Relaxed structures from a DFT study of O2 on Se's site in free-standing monolayer GaSe

They can include metastable forms and reference structures, such as a clean host or a free molecule. Learned potentials proposed many of the starting structures, and made any amorphous part.

A slab (Ga72O2Se71, charge +2), relaxed in r2SCAN+rVV10:
145
Lattice="22.5035 0 0 -11.2517 19.4886 0 0 0 21" pbc="T T F"
Se 18.57 2.066 7.933
Se 5.558 18.318 8.029
Se 14.897 2.148 8.055
Se -0.014 2.17 8.124
Se 16.861 5.49 8.088
Se 1.836 18.374 8.143
Se 9.441 18.372 8.072
Se 3.744 2.161 8.185
Se 7.48 2.164 8.213
Se 11.205 2.163 8.174
Se 1.885 5.419 8.218
Se 5.63 5.415 8.225
Se 9.367 5.419 8.211
Se 13.107 5.431 8.182
Se -0.003 8.631 8.238
Se -3.742 8.658 8.243
Se 3.758 8.652 8.242
Se 7.505 8.663 8.231
Se 11.251 8.675 8.221
Se 14.997 8.689 8.216
Se -5.623 11.906 8.239
Se -1.873 11.886 8.234
Se 1.871 11.879 8.223
Se 5.635 11.896 8.223
Se 9.388 11.908 8.222
Se 13.133 11.917 8.229
Se -3.75 15.139 8.217
Se -0.012 15.128 8.201
Se 3.734 15.11 8.174
Se 7.518 15.142 8.188
Se 11.274 15.146 8.202
Se -7.496 15.156 8.228
Se -9.355 18.407 8.182
Se -5.618 18.395 8.197
Se -1.89 18.389 8.191
Se -1.884 5.402 8.286
Ga 20.443 3.11 8.93
Ga 16.754 3.286 9.098
Ga 7.466 19.358 9.087
Ga 3.728 19.462 9.228
Ga 0.014 0.002 9.281
Ga 1.886 3.249 9.324
Ga 13.074 3.251 9.306
Ga 14.974 6.519 9.331
Ga 1.868 16.215 9.334
Ga 5.607 16.2 9.301
Ga 9.396 16.234 9.322
Ga -0.018 19.48 9.331
Ga 5.617 3.249 9.375
Ga 9.353 3.254 9.368
Ga 0.054 6.498 9.415
Ga 3.776 6.495 9.396
Ga 7.508 6.503 9.39
Ga 11.234 6.51 9.37
Ga 18.704 6.497 9.355
Ga -1.862 9.739 9.406
Ga 1.885 9.732 9.398
Ga 5.639 9.742 9.401
Ga 9.378 9.749 9.393
Ga 13.116 9.759 9.391
Ga 16.872 9.75 9.396
Ga -7.499 12.995 9.399
Ga -3.744 12.986 9.396
Ga 0.004 12.977 9.386
Ga 3.751 12.965 9.374
Ga 7.511 12.982 9.377
Ga 11.258 12.989 9.387
Ga -9.369 16.245 9.369
Ga -5.614 16.235 9.379
Ga -1.876 16.228 9.368
Ga -7.477 19.482 9.355
Ga -3.75 19.48 9.367
O 20.184 2.784 10.846
Ga 16.698 3.398 11.52
Ga 7.532 19.263 11.507
Ga 0.067 0.208 11.707
Ga 13.111 3.257 11.742
Ga 5.637 16.232 11.738
Ga 3.764 19.48 11.659
Ga 11.26 -0.001 11.763
Ga 1.878 3.139 11.756
Ga 5.623 3.251 11.812
Ga 9.375 3.254 11.801
Ga 0.119 6.548 11.843
Ga 3.784 6.466 11.831
Ga 7.517 6.502 11.824
Ga 11.243 6.507 11.803
Ga 14.977 6.525 11.772
Ga 18.719 6.468 11.786
Ga -5.622 9.739 11.83
Ga -1.851 9.739 11.836
Ga 5.644 9.743 11.835
Ga 1.91 9.755 11.833
Ga 9.383 9.755 11.828
Ga 13.12 9.761 11.824
Ga -7.502 13.007 11.833
Ga -3.739 12.989 11.827
Ga 0.015 12.988 11.82
Ga 3.77 12.993 11.807
Ga 7.523 13.007 11.81
Ga 11.258 13.006 11.821
Ga -5.611 16.24 11.811
Ga -1.865 16.236 11.802
Ga 1.889 16.235 11.766
Ga -9.387 16.293 11.804
Ga 9.43 16.284 11.763
Ga -7.463 19.48 11.788
Ga -3.736 19.482 11.799
Se 18.894 2.214 12.152
O 0.195 2.166 12.289
Ga -1.216 3.295 12.3
Se 15.08 2.159 12.833
Se 5.675 18.467 12.844
Se 9.426 18.57 12.85
Se 11.278 2.16 12.935
Se 13.141 5.399 12.933
Se 16.871 5.364 12.925
Se 3.779 15.185 12.938
Se 7.533 15.227 12.921
Se 1.928 18.429 12.89
Se -9.417 18.523 12.933
Se 3.721 2.144 12.973
Se 7.498 2.16 12.964
Se 1.878 5.297 12.974
Se 5.645 5.399 12.994
Se 9.39 5.408 12.978
Se -3.72 8.598 12.982
Se 3.758 8.633 12.993
Se 15.005 8.65 12.976
Se 0.032 8.667 13.02
Se 7.515 8.662 12.995
Se 11.259 8.661 12.985
Se -5.617 11.903 12.991
Se -1.862 11.898 12.993
Se 1.899 11.918 12.987
Se 5.644 11.927 12.98
Se 9.386 11.93 12.987
Se 13.128 11.924 12.994
Se -7.513 15.2 12.972
Se -3.738 15.158 12.979
Se 0.025 15.167 12.959
Se 11.254 15.203 12.966
Se -5.613 18.407 12.973
Se -1.849 18.41 12.954
Se -1.77 5.421 13.067

A slab (Ga72O2Se71, charge +2), relaxed in r2SCAN+rVV10:
145
Lattice="22.5035 0 0 -11.2517 19.4886 0 0 0 21" pbc="T T F"
Se 0.206 2.045 7.807
Se -1.87 5.664 8.022
Se 1.922 5.436 8.144
Se 3.817 2.156 8.197
Se 0.031 8.753 8.194
Se -9.359 18.378 8.213
Se -5.587 18.392 8.24
Se 7.539 2.166 8.292
Se 5.666 5.421 8.25
Se 9.399 5.414 8.323
Se 16.85 5.392 8.316
Se -3.762 8.679 8.286
Se 3.775 8.68 8.267
Se 7.519 8.666 8.312
Se 11.259 8.657 8.337
Se 14.998 8.661 8.335
Se -5.627 11.915 8.312
Se -1.87 11.938 8.281
Se 1.898 11.949 8.285
Se 5.641 11.917 8.318
Se 9.381 11.905 8.327
Se 13.131 11.904 8.325
Se 11.255 15.135 8.293
Se -7.494 15.153 8.298
Se -3.735 15.163 8.299
Se 0.021 15.18 8.317
Se 3.765 15.177 8.33
Se 7.503 15.156 8.343
Se -1.841 18.413 8.314
Se 9.343 18.376 8.253
Se 11.291 2.17 8.352
Se 15.075 2.167 8.412
Se 13.136 5.407 8.367
Se 1.917 18.431 8.372
Se 5.633 18.435 8.356
Ga -1.47 3.449 8.545
Se 18.84 2.186 8.98
Ga 1.917 3.243 9.241
Ga 0.102 6.6 9.298
Ga -11.242 19.485 9.291
Ga 5.659 3.261 9.414
Ga 3.791 6.503 9.388
Ga 18.704 6.528 9.427
Ga -1.857 9.775 9.418
Ga 1.909 9.783 9.423
Ga -9.373 16.23 9.438
Ga -5.612 16.246 9.448
Ga -7.464 19.469 9.371
Ga -3.738 19.484 9.449
Ga 11.26 0.002 9.513
Ga 9.388 3.255 9.49
Ga 13.125 3.257 9.544
Ga 7.516 6.501 9.466
Ga 11.244 6.504 9.512
Ga 14.979 6.528 9.519
Ga 5.643 9.746 9.468
Ga 9.381 9.743 9.495
Ga -5.637 9.767 9.482
Ga 13.118 9.752 9.502
Ga -7.501 12.997 9.482
Ga -3.745 13.005 9.465
Ga 0.012 13.006 9.46
Ga 3.768 12.997 9.481
Ga 7.511 12.976 9.499
Ga 11.256 12.977 9.487
Ga -1.866 16.247 9.476
Ga 1.886 16.243 9.506
Ga 5.627 16.218 9.513
Ga 9.407 16.202 9.471
Ga 7.532 19.203 9.637
Ga 3.763 19.482 9.58
Ga 16.707 3.409 9.703
O 20.2 2.856 10.151
Ga -0.019 0.228 11.718
Ga 1.607 3.128 11.668
Ga 0.041 6.503 11.724
Ga 3.749 0.001 11.797
Ga 5.546 3.255 11.844
Ga 3.733 6.437 11.822
Ga -1.86 9.743 11.848
Ga 7.479 -0.001 11.883
Ga 9.335 3.25 11.924
Ga 7.487 6.49 11.9
Ga 11.234 6.502 11.945
Ga 18.738 6.45 11.858
Ga -5.625 9.745 11.915
Ga 1.878 9.73 11.856
Ga 5.62 9.721 11.902
Ga 9.371 9.742 11.93
Ga 13.119 9.755 11.935
Ga -7.51 13.013 11.916
Ga -3.751 12.996 11.897
Ga 0.001 12.984 11.894
Ga 3.75 12.968 11.913
Ga 7.512 12.984 11.932
Ga 11.254 12.992 11.921
Ga -1.883 16.241 11.909
Ga 1.871 16.225 11.939
Ga -5.632 16.257 11.881
Ga 9.424 16.266 11.91
Ga 13.093 16.293 11.87
Ga -0.018 19.486 11.943
Ga 20.702 2.995 12.046
Ga 13.111 3.247 11.983
Ga 14.995 6.511 11.96
Ga 5.616 16.208 11.951
Ga 3.747 19.471 12.013
O -0.113 2.177 12.101
Ga 16.843 3.288 12.117
Ga 7.484 19.353 12.055
Se -1.799 5.266 12.824
Se 3.546 2.177 12.89
Se 1.782 5.272 12.879
Se -9.46 18.554 12.926
Se 7.413 2.167 13.035
Se 5.579 5.394 13.029
Se -3.707 8.609 13.01
Se -0.006 8.595 12.979
Se 3.714 8.593 13.011
Se -1.874 11.883 13.042
Se -7.529 15.215 13.04
Se -5.67 18.431 13.03
Se 9.516 18.504 13.044
Se 18.782 2.074 13.142
Se 11.216 2.166 13.104
Se 9.349 5.411 13.087
Se 13.126 5.422 13.114
Se 7.486 8.647 13.074
Se 11.248 8.666 13.1
Se 15.01 8.676 13.095
Se -5.621 11.914 13.068
Se 1.866 11.872 13.051
Se 5.623 11.89 13.075
Se 9.384 11.911 13.093
Se 13.131 11.924 13.088
Se -0.013 15.141 13.075
Se 3.745 15.125 13.096
Se -3.768 15.163 13.057
Se 7.539 15.186 13.073
Se 11.269 15.179 13.07
Se -1.908 18.409 13.074
Se 1.855 18.391 13.118
Se 14.986 2.15 13.193
Se 16.912 5.471 13.164
Se 5.602 18.347 13.188

A slab (Ga72O2Se71, charge +2), relaxed in r2SCAN+rVV10:
145
Lattice="22.5035 0 0 -11.2517 19.4886 0 0 0 21" pbc="T T F"
Se 0.097 2.137 7.811
Se 18.605 2.111 7.838
Se -1.87 5.481 8.065
Se 3.744 2.17 8.194
Se 1.882 5.42 8.174
Se 5.625 5.425 8.228
Se -3.753 8.656 8.237
Se 0.001 8.671 8.2
Se 3.752 8.659 8.219
Se 7.502 8.668 8.231
Se 11.254 8.674 8.243
Se 15.003 8.67 8.239
Se -5.628 11.906 8.249
Se -1.881 11.91 8.232
Se 1.869 11.906 8.234
Se -7.494 15.158 8.241
Se -3.753 15.151 8.225
Se -0.007 15.152 8.223
Se 3.732 15.154 8.24
Se -9.36 18.412 8.172
Se -5.617 18.394 8.179
Se -1.88 18.393 8.247
Se 1.865 18.395 8.204
Se 5.607 18.409 8.205
Se 9.363 18.462 8.249
Se 7.483 2.163 8.286
Se 11.251 2.16 8.317
Se 15.011 2.168 8.277
Se 9.372 5.429 8.293
Se 13.129 5.427 8.287
Se 16.882 5.406 8.253
Se 5.621 11.9 8.271
Se 9.382 11.899 8.268
Se 13.135 11.906 8.252
Se 7.495 15.166 8.299
Se 11.263 15.164 8.281
Ga 20.608 3.16 8.735
Ga 0.036 0.14 9.238
Ga 18.714 0.139 9.304
Ga 1.782 3.22 9.255
Ga 16.989 3.204 9.342
Ga -0.001 6.487 9.323
Ga -7.483 19.485 9.342
Ga 5.578 3.264 9.378
Ga 9.356 3.254 9.405
Ga 13.15 3.255 9.406
Ga -3.711 6.472 9.359
Ga 3.732 6.493 9.374
Ga 7.472 6.519 9.407
Ga 11.254 6.528 9.416
Ga 15.026 6.517 9.402
Ga -5.619 9.741 9.406
Ga -1.869 9.741 9.379
Ga 1.871 9.734 9.38
Ga 5.617 9.717 9.406
Ga 9.372 9.724 9.418
Ga 13.134 9.742 9.417
Ga -7.492 12.997 9.408
Ga -3.75 12.993 9.397
Ga -0.009 12.99 9.391
Ga 3.728 12.99 9.394
Ga 7.5 12.974 9.4
Ga 11.266 12.979 9.402
Ga -5.613 16.25 9.385
Ga -1.881 16.215 9.395
Ga 1.849 16.241 9.392
Ga -9.347 16.285 9.373
Ga 5.586 16.27 9.375
Ga 9.386 16.291 9.356
Ga 0.005 19.443 9.396
Ga -3.772 19.454 9.385
Ga 3.731 19.464 9.381
O 20.428 2.698 10.442
Ga 0.033 0.34 11.679
Ga 1.622 3.125 11.709
Ga 3.754 0.006 11.769
Ga 18.728 0.137 11.757
Ga 17.054 3.202 11.807
Ga 5.522 3.262 11.814
Ga 13.173 3.254 11.846
Ga -3.683 6.424 11.794
Ga 3.706 6.446 11.805
Ga 0.004 6.477 11.757
Ga 7.463 6.513 11.842
Ga 15.039 6.51 11.835
Ga -5.608 9.727 11.839
Ga -1.866 9.728 11.811
Ga 1.87 9.723 11.812
Ga 5.608 9.705 11.84
Ga 9.369 9.726 11.849
Ga 13.138 9.743 11.85
Ga -7.498 13.012 11.843
Ga -3.75 12.992 11.832
Ga -0.008 12.987 11.827
Ga 3.73 12.989 11.83
Ga 7.506 12.988 11.842
Ga 11.267 12.991 11.84
Ga -1.884 16.217 11.828
Ga 1.854 16.243 11.825
Ga -9.376 16.34 11.81
Ga -5.621 16.258 11.818
Ga 5.596 16.278 11.811
Ga 9.416 16.338 11.802
Ga 0.006 19.445 11.836
Ga -3.783 19.458 11.823
Ga 3.745 19.469 11.807
Ga 9.343 3.253 11.852
Ga 11.255 6.525 11.854
Ga -1.672 3.056 12.134
O 0.033 2.174 12.333
Se 9.439 18.588 12.793
Se 3.594 2.169 12.894
Se 7.432 2.161 12.93
Se 11.257 2.156 12.928
Se 15.083 2.165 12.92
Se 1.806 5.293 12.898
Se 16.923 5.381 12.934
Se 7.523 15.216 12.893
Se 11.26 15.205 12.922
Se 5.656 18.437 12.943
Se -9.449 18.554 12.899
Se -1.786 5.333 12.979
Se 5.589 5.408 12.985
Se 9.362 5.425 12.968
Se 13.147 5.423 12.968
Se -3.719 8.602 12.96
Se 0.002 8.622 12.956
Se 3.72 8.614 12.985
Se 7.49 8.662 13.025
Se 11.255 8.675 13.025
Se 15.017 8.66 13.012
Se -5.623 11.907 12.991
Se -1.877 11.892 12.979
Se 1.868 11.891 12.977
Se 5.618 11.904 12.965
Se 9.382 11.915 12.984
Se 13.134 11.92 13.003
Se -7.521 15.21 12.968
Se -3.764 15.159 12.993
Se -0.004 15.151 12.996
Se 3.747 15.166 12.969
Se -5.659 18.417 12.994
Se -1.891 18.398 12.973
Se 1.885 18.401 13.007
Se 18.81 2.12 13.189

A slab (Ga72O2Se71), relaxed in r2SCAN+rVV10:
145
Lattice="22.5035 0 0 -11.2517 19.4886 0 0 0 21" pbc="T T F"
Se 0.096 2.127 7.826
Se 18.607 2.1 7.861
Se -1.871 5.486 8.058
Se 3.752 2.168 8.208
Se 7.497 2.168 8.24
Se 11.249 2.167 8.247
Se 1.886 5.415 8.189
Se 5.635 5.416 8.222
Se 13.125 5.414 8.239
Se 16.876 5.402 8.245
Se -3.752 8.653 8.242
Se 0.005 8.671 8.208
Se 3.758 8.659 8.234
Se 15.003 8.66 8.244
Se -5.628 11.906 8.247
Se -1.876 11.911 8.228
Se 1.878 11.91 8.23
Se 5.633 11.912 8.25
Se 9.38 11.913 8.249
Se -7.504 15.161 8.241
Se -3.75 15.153 8.235
Se -0.001 15.155 8.238
Se 3.748 15.154 8.23
Se 7.507 15.164 8.225
Se 11.251 15.164 8.218
Se -9.369 18.403 8.184
Se -5.611 18.399 8.199
Se -1.874 18.406 8.236
Se 1.864 18.402 8.222
Se 5.614 18.395 8.216
Se 9.367 18.436 8.217
Se 15 2.171 8.264
Se 9.379 5.414 8.254
Se 7.506 8.664 8.25
Se 11.254 8.664 8.256
Se 13.127 11.913 8.252
Ga 20.607 3.163 8.733
Ga 0.012 0.114 9.253
Ga 18.735 0.102 9.311
Ga 1.785 3.207 9.264
Ga 16.969 3.198 9.344
Ga -0.004 6.484 9.326
Ga -7.492 19.477 9.348
Ga 9.372 3.244 9.408
Ga 5.612 3.251 9.383
Ga 13.124 3.252 9.408
Ga -3.721 6.461 9.359
Ga 3.753 6.484 9.376
Ga 7.5 6.496 9.404
Ga 11.257 6.495 9.411
Ga 14.999 6.492 9.399
Ga -5.624 9.739 9.404
Ga -1.869 9.744 9.381
Ga 1.878 9.744 9.383
Ga 5.627 9.744 9.405
Ga 9.379 9.75 9.412
Ga 13.131 9.747 9.41
Ga -7.5 13 9.407
Ga -3.748 12.991 9.398
Ga 0 12.988 9.393
Ga 3.749 12.996 9.397
Ga 7.507 13.008 9.403
Ga 11.252 13.01 9.401
Ga -5.624 16.248 9.387
Ga -1.877 16.239 9.395
Ga 1.877 16.242 9.392
Ga 5.627 16.243 9.382
Ga -9.386 16.263 9.377
Ga 9.381 16.266 9.37
Ga -3.756 19.483 9.388
Ga 0.001 19.485 9.398
Ga 3.744 19.472 9.381
O 20.433 2.756 10.449
Ga 0.012 0.315 11.689
Ga 1.618 3.106 11.714
Ga 7.485 -0.002 11.82
Ga 11.255 -0.002 11.83
Ga 18.751 0.102 11.76
Ga 5.557 3.249 11.812
Ga 9.359 3.242 11.84
Ga 17.035 3.197 11.805
Ga 13.145 3.25 11.834
Ga -3.691 6.412 11.794
Ga 3.727 6.437 11.806
Ga 0.002 6.472 11.761
Ga 7.491 6.49 11.837
Ga 11.259 6.492 11.844
Ga 15.011 6.485 11.826
Ga -5.614 9.725 11.835
Ga -1.866 9.732 11.81
Ga 1.876 9.733 11.813
Ga 5.618 9.732 11.838
Ga 13.135 9.747 11.843
Ga 9.377 9.751 11.843
Ga -7.506 13.014 11.838
Ga -3.749 12.989 11.829
Ga 0.001 12.984 11.826
Ga 3.751 12.996 11.828
Ga 7.513 13.023 11.836
Ga 11.253 13.021 11.834
Ga -1.879 16.241 11.827
Ga 1.881 16.245 11.826
Ga -9.414 16.316 11.808
Ga -5.632 16.256 11.819
Ga 5.637 16.252 11.809
Ga 9.41 16.312 11.796
Ga -7.506 19.487 11.776
Ga 3.758 19.478 11.808
Ga -1.67 3.053 12.149
O 0.029 2.163 12.347
Se 9.445 18.564 12.839
Se 3.604 2.169 12.89
Se 15.07 2.171 12.93
Se 1.811 5.289 12.89
Se 16.914 5.379 12.936
Se 5.661 18.424 12.938
Se -9.455 18.539 12.899
Se 7.448 2.165 12.975
Se 11.255 2.164 12.991
Se -1.787 5.336 12.991
Se 5.603 5.4 12.989
Se 9.371 5.411 12.996
Se 13.142 5.411 13.003
Se -3.719 8.599 12.953
Se 0.005 8.623 12.952
Se 3.729 8.615 12.971
Se 15.014 8.649 12.997
Se 7.498 8.658 12.997
Se 11.255 8.664 12.999
Se -5.624 11.905 12.988
Se -1.874 11.893 12.984
Se 1.877 11.896 12.983
Se 5.631 11.915 12.984
Se 9.381 11.926 12.995
Se 13.126 11.924 12.994
Se -7.53 15.208 12.969
Se -3.76 15.16 12.983
Se 0.002 15.154 12.981
Se 3.763 15.165 12.981
Se 7.534 15.214 12.972
Se 11.248 15.203 12.983
Se -5.648 18.419 12.98
Se -1.884 18.41 12.982
Se 1.883 18.409 12.989
Se 18.806 2.111 13.174

A slab (Ga72O2Se71), relaxed in r2SCAN+rVV10:
145
Lattice="22.5035 0 0 -11.2517 19.4886 0 0 0 21" pbc="T T F"
Se 0.08 2.1 7.827
Se -1.893 5.571 7.858
Se 18.689 2.124 8.055
Se 3.756 2.159 8.182
Se 7.496 2.166 8.241
Se 11.252 2.169 8.25
Se 15.006 2.171 8.243
Se 1.844 5.406 8.213
Se 5.619 5.41 8.219
Se 13.127 5.413 8.248
Se 16.885 5.419 8.249
Se 0.001 8.676 8.215
Se 3.747 8.652 8.223
Se 14.998 8.662 8.244
Se -5.631 11.909 8.25
Se -1.88 11.92 8.221
Se 1.876 11.912 8.227
Se 11.253 15.146 8.225
Se -7.507 15.157 8.242
Se -3.752 15.155 8.237
Se 0 15.159 8.237
Se 3.75 15.153 8.228
Se 7.506 15.151 8.233
Se -9.379 18.4 8.204
Se -5.614 18.395 8.2
Se -1.873 18.407 8.235
Se 1.872 18.406 8.227
Se 5.619 18.396 8.207
Se 9.378 18.394 8.187
Se 9.373 5.411 8.256
Se -3.759 8.659 8.265
Se 7.499 8.655 8.253
Se 11.25 8.657 8.262
Se 5.627 11.901 8.25
Se 9.376 11.902 8.254
Se 13.126 11.905 8.258
Ga -1.815 3.308 8.73
Ga 18.76 0.009 9.324
Ga -0.01 0.095 9.261
Ga 1.782 3.182 9.25
Ga -3.661 6.44 9.345
Ga -0.099 6.458 9.309
Ga -7.49 19.484 9.346
Ga 5.6 3.244 9.377
Ga 9.369 3.242 9.409
Ga 13.131 3.248 9.407
Ga 16.922 3.237 9.359
Ga 3.729 6.479 9.369
Ga 7.485 6.486 9.404
Ga 11.251 6.49 9.416
Ga 15.003 6.5 9.404
Ga 1.873 9.741 9.38
Ga 5.613 9.73 9.403
Ga 9.371 9.738 9.417
Ga 13.129 9.739 9.417
Ga 16.871 9.743 9.411
Ga -1.867 9.757 9.381
Ga -7.501 12.997 9.412
Ga -3.748 12.992 9.399
Ga -0.003 12.989 9.39
Ga 3.745 12.99 9.395
Ga 7.501 12.99 9.406
Ga 11.25 12.992 9.408
Ga -5.626 16.246 9.389
Ga -1.877 16.241 9.395
Ga 1.878 16.241 9.391
Ga 5.626 16.236 9.381
Ga 9.386 16.243 9.376
Ga 13.116 16.25 9.384
Ga -3.757 19.482 9.387
Ga 0.001 19.486 9.398
Ga 3.752 19.482 9.38
O -1.558 3.668 10.446
Ga -0.006 0.291 11.711
Ga 1.607 3.08 11.686
Ga 3.747 0.004 11.775
Ga 11.254 -0.002 11.83
Ga 18.773 0.01 11.759
Ga 5.541 3.241 11.808
Ga 9.354 3.24 11.841
Ga 13.148 3.246 11.838
Ga 16.979 3.237 11.794
Ga -3.627 6.384 11.805
Ga -0.091 6.444 11.758
Ga 3.704 6.431 11.795
Ga 7.475 6.48 11.837
Ga 11.252 6.486 11.849
Ga 15.015 6.492 11.831
Ga -1.864 9.742 11.808
Ga 1.87 9.728 11.807
Ga 5.604 9.717 11.837
Ga 9.369 9.739 11.848
Ga 16.884 9.726 11.838
Ga -7.506 13.009 11.844
Ga -3.748 12.989 11.831
Ga -0.002 12.984 11.824
Ga 3.746 12.989 11.827
Ga 7.506 13.004 11.839
Ga 11.25 13.003 11.84
Ga -1.879 16.242 11.827
Ga 1.881 16.243 11.824
Ga 5.634 16.243 11.811
Ga -5.634 16.253 11.821
Ga 9.414 16.29 11.805
Ga 13.09 16.299 11.813
Ga -3.768 19.485 11.819
Ga 3.764 19.485 11.809
Ga 13.132 9.739 11.85
Ga -1.606 3.167 12.145
O 0.013 2.141 12.339
Se 1.771 5.275 12.839
Se 3.593 2.165 12.897
Se 16.926 5.396 12.937
Se -3.722 8.599 12.932
Se 0.001 8.62 12.934
Se 5.66 18.419 12.949
Se -9.455 18.531 12.891
Se 9.451 18.524 12.888
Se 18.862 2.126 12.991
Se 7.44 2.164 12.97
Se 11.255 2.163 12.99
Se 15.071 2.168 12.953
Se 5.582 5.392 12.983
Se 9.361 5.406 12.998
Se 13.143 5.407 13.002
Se 3.716 8.604 12.971
Se 7.486 8.648 12.998
Se 15.011 8.649 13.008
Se 11.25 8.656 13.005
Se -5.623 11.906 12.993
Se -1.875 11.9 12.989
Se 1.873 11.894 12.979
Se 5.621 11.902 12.984
Se 9.375 11.914 13.001
Se 13.125 11.915 13.001
Se -7.53 15.204 12.976
Se -3.76 15.162 12.983
Se 0.003 15.157 12.979
Se 3.762 15.161 12.981
Se 7.529 15.199 12.971
Se 11.25 15.184 12.99
Se -5.651 18.418 12.978
Se -1.883 18.411 12.983
Se 1.89 18.411 12.983
Se -1.802 5.392 13.173

A slab (Ga72O2Se71), relaxed in r2SCAN+rVV10:
145
Lattice="22.5035 0 0 -11.2517 19.4886 0 0 0 21" pbc="T T F"
Se 0.06 2.13 7.872
Se 18.636 2.096 7.911
Se -1.874 5.554 7.903
Se 3.75 2.166 8.187
Se 7.494 2.17 8.243
Se 1.869 5.422 8.195
Se 5.629 5.417 8.223
Se 13.131 5.414 8.246
Se 0.005 8.678 8.221
Se 3.755 8.662 8.228
Se 15.005 8.659 8.247
Se -1.879 11.921 8.229
Se 1.875 11.916 8.233
Se -7.508 15.162 8.243
Se -3.753 15.158 8.241
Se -0.004 15.16 8.244
Se 3.745 15.154 8.232
Se 7.503 15.154 8.226
Se 11.251 15.152 8.222
Se -9.378 18.407 8.187
Se -5.617 18.401 8.205
Se -1.876 18.408 8.241
Se 1.864 18.404 8.228
Se 5.615 18.394 8.219
Se 9.368 18.406 8.191
Se 11.248 2.169 8.253
Se 15.001 2.172 8.253
Se 9.379 5.414 8.259
Se 16.897 5.403 8.264
Se -3.757 8.66 8.255
Se 7.505 8.661 8.256
Se 11.255 8.66 8.265
Se -5.631 11.911 8.254
Se 5.629 11.908 8.254
Se 9.379 11.906 8.255
Se 13.129 11.907 8.259
Ga 20.602 3.267 8.715
Ga 3.754 -0.002 9.347
Ga -0.008 0.089 9.253
Ga 18.75 0.064 9.306
Ga 1.795 3.211 9.251
Ga -0.062 6.467 9.307
Ga 11.251 -0.001 9.403
Ga 9.369 3.245 9.413
Ga 16.963 3.198 9.35
Ga 5.602 3.251 9.378
Ga 13.13 3.25 9.41
Ga -3.663 6.445 9.35
Ga 3.743 6.49 9.373
Ga 7.496 6.493 9.408
Ga 11.26 6.492 9.419
Ga 15.01 6.492 9.404
Ga -5.626 9.742 9.411
Ga 1.879 9.748 9.385
Ga 5.622 9.739 9.408
Ga 9.378 9.743 9.42
Ga 13.135 9.74 9.419
Ga -1.874 9.754 9.383
Ga -7.502 13.001 9.413
Ga -3.75 12.994 9.404
Ga -0.003 12.992 9.398
Ga 3.746 12.995 9.401
Ga 7.504 12.998 9.407
Ga 11.252 12.998 9.407
Ga -5.628 16.249 9.39
Ga -1.88 16.243 9.402
Ga 1.875 16.243 9.397
Ga 5.624 16.235 9.383
Ga 9.379 16.25 9.371
Ga 13.113 16.26 9.377
Ga -3.759 19.486 9.39
Ga 3.743 19.482 9.381
O 20.402 3.407 10.463
Ga -0.01 0.299 11.69
Ga 1.611 3.108 11.687
Ga 3.738 0.008 11.775
Ga 7.482 0.001 11.822
Ga 11.253 0 11.835
Ga 15.008 -0.002 11.808
Ga 18.765 0.064 11.756
Ga 5.542 3.248 11.808
Ga 9.354 3.242 11.845
Ga 13.148 3.248 11.838
Ga 17.026 3.198 11.799
Ga -3.63 6.392 11.8
Ga 3.717 6.441 11.8
Ga -0.054 6.453 11.757
Ga 7.486 6.486 11.841
Ga 15.022 6.485 11.83
Ga -5.615 9.726 11.839
Ga -1.87 9.741 11.81
Ga 1.877 9.736 11.811
Ga 5.612 9.726 11.841
Ga -7.507 13.014 11.845
Ga -3.75 12.992 11.836
Ga -0.003 12.987 11.831
Ga 3.748 12.994 11.833
Ga 7.51 13.013 11.84
Ga 11.253 13.009 11.84
Ga -1.883 16.245 11.834
Ga 1.878 16.245 11.83
Ga 5.633 16.243 11.809
Ga -9.418 16.312 11.807
Ga -5.637 16.257 11.822
Ga 9.408 16.296 11.798
Ga 11.26 6.488 11.852
Ga 9.375 9.745 11.851
Ga 13.139 9.741 11.852
Ga -1.675 3.136 12.157
O -0.014 2.174 12.27
Se 3.585 2.173 12.893
Se 15.072 2.171 12.943
Se 1.792 5.289 12.86
Se 16.938 5.379 12.918
Se -3.72 8.599 12.943
Se 0.004 8.621 12.931
Se 5.663 18.423 12.929
Se -9.465 18.544 12.893
Se 9.443 18.539 12.861
Se 7.436 2.169 12.974
Se 11.253 2.166 12.994
Se 5.591 5.398 12.985
Se 9.368 5.409 13.002
Se 13.148 5.408 13.006
Se 3.723 8.612 12.976
Se 15.018 8.646 13.007
Se 7.493 8.654 13.002
Se 11.255 8.66 13.007
Se -5.626 11.909 12.995
Se -1.875 11.899 12.992
Se 1.874 11.898 12.987
Se 5.626 11.91 12.988
Se 9.379 11.921 13.002
Se 13.126 11.919 13.001
Se -7.537 15.213 12.974
Se -3.765 15.165 12.989
Se -0.001 15.159 12.987
Se 3.761 15.165 12.986
Se 7.53 15.206 12.973
Se 11.248 15.195 12.983
Se -5.658 18.425 12.976
Se -1.888 18.415 12.989
Se 1.886 18.412 12.99
Se 18.829 2.1 13.119
Se -1.782 5.382 13.128
